Relaxed point defects in TiCu3LiTe4 (P-43m)

Each is one defect in a periodic cell, named by the atoms that it adds and removes. Nearby atoms may have rearranged, and its site needn't be the most stable one. Unless it was free, the lattice is the bulk crystal's, which may come from another functional.

One interstitial H atom (Cu18HLi6Te24Ti6, charge +1), relaxed in r2SCAN:
55
Lattice="-6.0871 -6.0871 6.0871 -6.0871 6.0871 6.0871 -6.0871 0 -12.1743" pbc="T T T"
Li -9.159 -3.076 -9.093
Cu -6.128 -0.059 -9.084
Te -7.599 1.493 -7.58
Te -10.692 4.613 -7.529
Ti -12.176 0.004 -6.071
Cu -9.137 0.001 -6.07
Ti -6.1 -0.008 -6.063
Cu -3.046 -0.004 -6.069
Cu -12.188 3.034 -6.044
Te -13.667 -1.523 -4.574
Te -7.602 -1.509 -4.577
Te -10.676 1.497 -4.565
Te -4.593 1.487 -4.574
Te -10.808 -4.514 -4.456
Cu -12.175 -0.015 -3.036
Cu -6.1 -0.002 -3.03
Li -9.149 3.026 -3.002
Li -9.081 -2.975 -2.941
Te -10.673 -1.478 -1.474
Te -4.598 -1.495 -1.491
Te -13.676 1.477 -1.487
Te -7.591 1.496 -1.483
Te -10.682 4.575 -1.475
Cu -12.15 -3.073 -0.019
Cu -6.092 -3.042 0.01
Cu -15.177 -0.074 0.035
Ti -12.167 -0.004 0.034
Cu -9.126 0.012 0.028
Ti -6.099 -0.003 0.019
Cu -3.076 0.001 0.023
Ti -0.075 -0.02 0.027
Cu -12.19 3.032 0.019
Cu -6.093 3.047 0.012
H -15.198 0.825 1.349
Te -13.632 -1.564 1.535
Te -7.592 -1.506 1.519
Te -1.541 -1.515 1.523
Te -10.681 1.501 1.521
Te -4.601 1.504 1.518
Te -7.591 4.58 1.526
Li -9.153 -3.037 3.047
Cu -12.168 -0.007 3.063
Cu -6.104 0.008 3.051
Li -9.14 3.045 3.071
Li -3.076 3.047 3.063
Te -7.604 -4.605 4.603
Te -10.671 -1.499 4.606
Te -4.585 -1.475 4.577
Te -13.675 1.482 4.603
Te -7.588 1.501 4.609
Cu -6.113 -2.997 6.018
Ti -12.178 -0.013 6.109
Cu -9.13 -0.003 6.101
Te -10.675 1.497 7.597
Cu -12.172 0.012 9.137

One interstitial H atom (Cu18HLi6Te24Ti6, charge -1), relaxed in r2SCAN:
55
Lattice="-6.0871 -6.0871 6.0871 -6.0871 6.0871 6.0871 -6.0871 0 -12.1743" pbc="T T T"
Te -7.635 -1.529 -10.568
Cu -6.093 -0.005 -9.171
Li -9.094 3.007 -9.164
Te -10.667 -1.483 -7.572
Te -7.565 1.496 -7.582
Cu -12.171 -3.062 -6.086
Ti -12.167 0.011 -6.077
Cu -9.124 0.018 -6.081
Ti -6.086 0.001 -6.08
Te -10.682 -4.597 -4.594
Te -13.654 -1.485 -4.576
Te -7.587 -1.497 -4.581
Te -10.665 1.521 -4.59
Te -4.584 1.501 -4.589
Li -9.169 -3.08 -3.073
Cu -12.156 0.018 -3.041
Cu -6.089 0.002 -3.044
Li -15.245 3.008 -2.997
Li -9.132 3.063 -3.043
Te -16.627 -1.521 -1.53
Te -10.661 -1.487 -1.494
Te -4.592 -1.49 -1.497
Te -13.652 1.498 -1.479
Te -7.587 1.507 -1.506
Te -10.677 4.602 -1.499
Cu -9.128 -6.084 -0.006
Cu -12.169 -3.034 0.004
Cu -6.084 -3.041 0.002
Cu -15.233 0.007 0.008
Ti -12.155 0.009 0.018
Cu -9.125 0.013 0.006
Ti -6.088 0.004 -0.002
Cu -3.021 0.005 -0.003
Cu -6.087 3.048 0
Cu -12.159 3.053 0.009
Te -13.661 -1.487 1.508
Te -7.581 -1.492 1.504
Te -10.653 1.516 1.52
Te -4.587 1.494 1.49
Te -7.588 4.591 1.496
Li -9.156 -3.02 3.029
Cu -12.164 0.007 3.049
Cu -6.077 0.001 3.048
Li -9.103 3.069 3.078
Te -7.611 -4.484 4.566
Te -10.669 -1.484 4.603
Te -13.669 1.503 4.589
Te -7.581 1.494 4.59
H -7.187 4.934 4.946
Ti -6.216 5.941 5.958
Ti -12.176 0.006 6.101
Cu -9.123 0.01 6.107
Cu -6.094 3.079 6.069
Te -10.685 1.495 7.6
Cu -12.178 -0.02 9.167

One interstitial H atom (Cu18HLi6Te24Ti6, atomic moments summing to 0.7 μB), loosely relaxed in r2SCAN:
55
Lattice="-6.0871 -6.0871 6.0871 -6.0871 6.0871 6.0871 -6.0871 0 -12.1743" pbc="T T T"
Ti -6.102 0.026 -12.125
Cu -6.123 -0.015 -9.095
Te -7.62 1.478 -7.564
Cu -9.156 -0.022 -6.075
Cu -12.155 3.066 -6.085
Ti -6.13 -0.02 -6.045
Cu -3.058 -0.022 -6.028
Te -7.639 -1.529 -4.565
Te -10.684 1.485 -4.596
Te -10.763 -4.526 -4.509
Te -4.613 1.459 -4.542
Cu -12.172 -0.023 -3.068
Cu -6.139 -0.028 -3.009
Li -9.229 2.99 -2.959
Li -9.186 -3.004 -2.938
Te -13.638 1.567 -1.677
Te -4.626 -1.509 -1.467
Te -7.632 1.477 -1.457
Te -10.693 4.599 -1.462
Te -10.763 -1.47 -1.436
Te -16.685 -1.419 -1.405
Cu -12.177 -3.094 0.022
Cu -6.141 -3.053 0.023
Cu -9.217 0.007 0.046
Ti -6.13 -0.015 0.038
Cu -3.068 -0.011 0.021
Cu -12.221 3.044 -0.021
Cu -6.113 3.027 0.028
Ti -12.38 0.057 0.097
Cu -15.155 0.139 0.155
H -13.881 0.814 0.841
Te -7.646 -1.503 1.53
Te -1.506 -1.507 1.508
Te -10.762 1.497 1.54
Te -4.608 1.486 1.526
Te -13.65 -1.696 1.608
Te -7.589 4.57 1.559
Li -3.127 -2.995 3.022
Li -9.167 -3.063 3.076
Cu -12.217 -0.063 3.085
Cu -6.127 -0.005 3.057
Li -9.194 3.031 3.054
Li -3.085 3.047 3.081
Te -7.608 -4.612 4.604
Te -10.688 -1.508 4.627
Te -4.629 -1.497 4.6
Te -13.716 1.463 4.617
Te -7.599 1.528 4.595
Cu -6.143 -3.033 6.092
Ti -12.204 -0.017 6.121
Cu -9.149 0.023 6.094
Ti -6.128 0.003 6.097
Te -7.636 -1.497 7.596
Te -10.703 1.498 7.598
Cu -12.152 -0.01 9.176
